Relaxed surfaces of Lu3Si4 (Immm)

Miller indices refer to the conventional cell with roughly a = 3.8 Å, b = 4.1 Å, c = 17.1 Å. A slab's termination, or an adsorbate's site, needn't be the most stable one. Unless it was free, the lattice is the bulk crystal's, which may come from another functional.

A (001) slab (6 Lu and 8 Si atoms), relaxed in r2SCAN:
14
Lattice="3.7998 0 0 0 4.046 0 0 0 30.1579" pbc="T T F"
Lu 1.9 0 7.702
Si 0 2.023 8.028
Si 1.9 2.023 9.614
Lu 0 0 10.785
Si 1.9 2.023 11.918
Si 0 2.023 13.395
Lu 1.9 0 13.914
Lu 0 2.023 16.244
Si 1.9 0 16.763
Si 0 0 18.239
Lu 1.9 2.023 19.373
Si 0 0 20.544
Si 1.9 0 22.13
Lu 0 2.023 22.456

A (112) slab (12 Lu and 16 Si atoms), relaxed in r2SCAN:
28
Lattice="5.5506 0 0 -0.174 9.0358 0 0 0 24.1909" pbc="T T F"
Si 1.502 1.917 7.505
Si 0.158 7.034 7.723
Lu 4.205 2.573 7.841
Si 0.06 0.23 8.27
Lu 2.732 8.193 8.309
Si 4.148 5.418 8.42
Lu 1.412 4.691 8.505
Si 4.453 1.123 10.272
Lu 1.637 1.731 10.401
Si 2.999 6.208 10.433
Lu 0.155 7.329 10.756
Lu 4.425 3.886 11.103
Si 2.913 8.407 11.126
Si 1.637 4.416 11.26
Si 1.834 0.374 12.931
Lu 4.597 0.904 13.088
Si 0.384 5.419 13.065
Lu 3.142 6.497 13.435
Lu 1.835 3.059 13.79
Si 0.299 7.618 13.758
Si 4.57 3.668 13.919
Lu 2.059 0.099 15.686
Si 4.7 8.409 15.771
Si 3.411 4.56 15.921
Lu 0.566 5.634 15.882
Lu 4.817 2.217 16.35
Si 3.139 6.792 16.468
Si 1.969 2.873 16.685

A (110) slab (24 Lu and 32 Si atoms), relaxed in r2SCAN:
56
Lattice="5.5506 0 0 0 17.2017 0 0 0 26.3193" pbc="T T F"
Si 2.904 1.152 7.634
Si 2.904 16.05 7.634
Lu 0.052 0 7.957
Si 1.408 2.477 8.869
Si 4.288 6.08 8.867
Si 4.288 11.122 8.867
Si 1.408 14.725 8.869
Lu 1.439 5.374 9.011
Lu 1.439 11.827 9.011
Lu 4.206 3.17 9.096
Lu 4.206 14.032 9.096
Si 2.885 7.441 10.162
Si 2.885 9.761 10.162
Lu 0.107 8.601 10.355
Lu 2.94 0 10.499
Si 0.19 1.151 10.519
Si 0.19 16.051 10.519
Lu 4.41 5.43 11.703
Si 1.668 6.018 11.74
Si 1.668 11.184 11.74
Lu 4.41 11.772 11.703
Si 4.398 2.627 11.837
Lu 1.645 3.171 11.803
Lu 1.645 14.03 11.803
Si 4.398 14.575 11.837
Lu 3.099 8.601 13.021
Si 0.33 7.455 13.063
Si 0.33 9.746 13.063
Lu 0.372 0 13.298
Si 3.142 1.146 13.256
Si 3.142 16.056 13.256
Lu 1.826 5.43 14.516
Si 4.624 5.974 14.483
Si 4.624 11.228 14.483
Lu 1.826 11.772 14.516
Si 1.804 2.583 14.579
Lu 4.612 3.171 14.616
Lu 4.612 14.03 14.616
Si 1.804 14.619 14.579
Si 3.281 7.45 15.8
Lu 0.531 8.601 15.82
Si 3.281 9.752 15.8
Lu 3.365 0 15.964
Si 0.587 1.16 16.157
Si 0.587 16.042 16.157
Lu 4.816 5.431 17.223
Lu 4.816 11.771 17.223
Lu 2.032 3.226 17.308
Lu 2.032 13.975 17.308
Si 2.064 6.124 17.45
Si 2.064 11.078 17.45
Si 4.734 2.521 17.453
Si 4.734 14.68 17.453
Lu 3.42 8.601 18.362
Si 0.567 7.449 18.685
Si 0.567 9.753 18.685

A (114) slab (30 Lu and 40 Si atoms), relaxed in r2SCAN:
70
Lattice="10.5144 0 0 -2.5626 10.8013 0 0 0 26.8831" pbc="T T F"
Si 2.385 2.102 7.842
Si 1.218 7.66 7.829
Lu 0.194 0.104 7.922
Si -1.081 8.388 8.141
Si 0.172 2.923 8.174
Lu 2.19 4.989 8.172
Lu 1.019 10.396 8.269
Si 5.677 10.049 9.072
Si 6.866 4.485 9.247
Lu 4.755 2.73 9.409
Lu 3.523 8.159 9.391
Si 4.807 5.638 9.476
Si 6.084 0.226 9.565
Lu 8.49 2.161 10.007
Lu 7.221 7.624 9.996
Si 0.385 4.276 10.162
Si -0.879 9.698 10.201
Si 8.71 5.188 10.443
Lu 0.291 7.14 10.436
Lu 1.578 1.748 10.574
Si 7.432 10.501 10.613
Si 6.087 1.427 11.648
Si 4.807 6.828 11.608
Lu 2.787 4.873 11.7
Lu 1.511 10.273 11.749
Si 3.89 2.283 12.028
Si 2.599 7.684 11.999
Lu 6.387 4.395 12.264
Lu 5.098 9.788 12.265
Si 8.857 6.456 12.475
Si 10.172 1.063 12.558
Lu -0.51 3.897 12.82
Si 7.966 1.906 12.874
Si 6.678 7.317 12.868
Lu -1.768 9.29 12.884
Si 4.045 3.617 14.009
Lu 0.702 7.035 14
Si 2.771 9.008 14.015
Lu 2.007 1.626 14.063
Si 1.839 4.461 14.325
Si 0.592 9.868 14.408
Lu 5.625 1.128 14.619
Lu 4.351 6.537 14.618
Si 8.121 3.24 14.855
Si 6.849 8.64 14.884
Lu 7.937 6.052 15.134
Lu 9.224 0.65 15.184
Si 5.924 4.096 15.235
Si 4.642 9.496 15.275
Lu -0.081 3.775 16.309
Si 2.017 5.823 16.27
Si 3.301 0.335 16.44
Lu -1.357 9.184 16.447
Si 1.112 1.247 16.722
Si -0.187 6.627 16.682
Lu 3.521 3.362 16.876
Lu 2.227 8.701 16.887
Si 5.927 5.297 17.319
Si 4.642 10.686 17.407
Lu 7.256 2.793 17.475
Lu 5.926 8.166 17.492
Si 5.145 1.038 17.636
Si 3.771 6.276 17.811
Lu 8.43 5.928 18.614
Lu 9.821 0.534 18.711
Si 1.325 2.6 18.709
Si 0.015 7.937 18.742
Si 9.626 3.421 19.041
Lu 1.303 5.42 18.961
Si 8.231 8.665 19.054

A (100) slab (18 Lu and 24 Si atoms), relaxed in r2SCAN:
42
Lattice="4.046 0 0 0 17.2017 0 0 0 24.7395" pbc="T T F"
Si 2.023 1.212 7.486
Si 0 6.303 7.491
Si 0 10.899 7.491
Si 2.023 15.99 7.486
Lu 0 3.2 7.616
Lu 0 14.001 7.616
Lu 2.023 8.601 7.764
Lu 0 0 9.407
Si 2.023 2.55 9.462
Lu 2.023 5.42 9.47
Si 0 7.436 9.518
Si 0 9.765 9.518
Lu 2.023 11.782 9.47
Si 2.023 14.651 9.462
Si 2.023 1.144 11.408
Lu 0 3.169 11.404
Si 0 5.997 11.426
Lu 2.023 8.601 11.427
Si 0 11.205 11.426
Lu 0 14.033 11.404
Si 2.023 16.058 11.408
Lu 0 0 13.312
Si 2.023 2.604 13.313
Lu 2.023 5.432 13.336
Si 0 7.457 13.332
Si 0 9.744 13.332
Lu 2.023 11.77 13.336
Si 2.023 14.598 13.313
Si 2.023 1.164 15.222
Si 2.023 16.037 15.222
Lu 0 3.181 15.269
Si 0 6.05 15.277
Lu 2.023 8.601 15.333
Si 0 11.151 15.277
Lu 0 14.02 15.269
Lu 0 0 16.975
Lu 2.023 5.401 17.123
Lu 2.023 11.801 17.123
Si 2.023 2.298 17.248
Si 2.023 14.904 17.248
Si 0 7.389 17.253
Si 0 9.812 17.253

A (110) slab (24 Lu and 32 Si atoms), relaxed in r2SCAN:
56
Lattice="5.5506 0 0 0 17.2017 0 0 0 26.3193" pbc="T T F"
Si 4.081 2.477 7.63
Si 1.305 6.124 7.63
Lu 1.208 3.259 7.8
Lu 3.983 5.341 7.8
Si 2.629 1.127 8.862
Si 5.404 7.474 8.862
Si 0.131 9.758 8.912
Si 2.907 16.044 8.912
Lu 5.465 0.135 9.159
Lu 2.69 8.465 9.159
Si 4.129 11.12 10.027
Si 1.354 14.683 10.027
Lu 1.407 11.75 10.318
Lu 4.182 14.053 10.318
Si 1.468 2.565 10.516
Lu 4.197 3.186 10.483
Lu 1.422 5.415 10.483
Si 4.243 6.036 10.516
Si 3.013 9.762 11.729
Si 0.238 16.041 11.729
Lu 2.923 0.001 11.753
Si 0.107 1.141 11.822
Si 2.883 7.46 11.822
Lu 0.147 8.6 11.753
Si 1.663 11.221 13.037
Lu 4.459 11.758 13.03
Lu 1.683 14.045 13.03
Si 4.438 14.581 13.037
Si 4.41 2.62 13.282
Lu 1.614 3.157 13.29
Lu 4.389 5.444 13.29
Si 1.635 5.981 13.282
Si 0.415 9.742 14.497
Si 3.19 16.061 14.497
Lu 0.375 -0.001 14.566
Si 3.06 1.161 14.59
Si 0.285 7.44 14.59
Lu 3.15 8.602 14.566
Si 4.605 11.166 15.804
Lu 1.876 11.787 15.836
Lu 4.651 14.015 15.836
Si 1.83 14.637 15.804
Lu 4.666 3.149 16.001
Lu 1.89 5.452 16.001
Si 1.944 2.519 16.293
Si 4.719 6.082 16.293
Lu 0.607 8.736 17.16
Lu 3.383 17.066 17.16
Si 0.391 1.158 17.407
Si 3.166 7.443 17.407
Si 3.444 9.728 17.457
Si 0.668 16.074 17.457
Lu 4.865 11.86 18.519
Lu 2.089 13.942 18.519
Si 1.992 11.077 18.689
Si 4.767 14.725 18.689
